Relaxed crystal structures

Ba3Sn2O6 (R3c), relaxed in HSE06:
{"group": "R3c", "cell": {"a": 10.276, "c": 13.02}, "sites": [["Ba", "18b", 0.3544, 0.0042, 0.26], ["Sn", "6a", 0, 0, -0.0118], ["Sn", "6a", 0, 0, 0.2131], ["O", "18b", 0.1644, 0.0196, 0.1101], ["O", "18b", 0.8123, 0.9785, 0.9229]]}

Ca2Al3O6 (I-43m), relaxed in HSE06:
{"group": "I-43m", "cell": {"a": 8.987}, "sites": [["Al", "12d", 0.25, 0.5, 0], ["Ca", "8c", 0.1744, 0.1744, 0.1744], ["O", "24g", 0.1449, 0.1449, 0.4222]]}

Ca2Al3O6 (I-43m), relaxed in HSEsol:
{"group": "I-43m", "cell": {"a": 8.946}, "sites": [["Al", "12d", 0.25, 0.5, 0], ["Ca", "8c", 0.1754, 0.1754, 0.1754], ["O", "24g", 0.1453, 0.1453, 0.4223]]}

Mg2Al3O6 (I-43m), relaxed in HSE06:
{"group": "I-43m", "cell": {"a": 8.476}, "sites": [["Al", "12d", 0.25, 0.5, 0], ["Mg", "8c", 0.1628, 0.1628, 0.1628], ["O", "24g", 0.1348, 0.1348, 0.3929]]}

Ca2Al3O6 (P63mc), relaxed in HSE06:
{"group": "P6_3mc", "cell": {"a": 13.07, "c": 5.495}, "sites": [["Al", "12d", 0.0767, 0.4134, 0.75], ["Ca", "6c", 0.2141, 0.4282, 0.2481], ["Ca", "2b", "1/3", "2/3", 0.7081], ["O", "6c", 0.204, 0.408, 0.6629], ["O", "6c", 0.1268, 0.5634, 0.7127], ["O", "12d", 0.0411, 0.3668, 0.054]]}

Sr2Al3O6 (I-43m), relaxed in HSE06:
{"group": "I-43m", "cell": {"a": 9.3}, "sites": [["Al", "12d", 0.25, 0.5, 0], ["Sr", "8c", 0.1903, 0.1903, 0.1903], ["O", "24g", 0.1527, 0.1527, 0.4494]]}
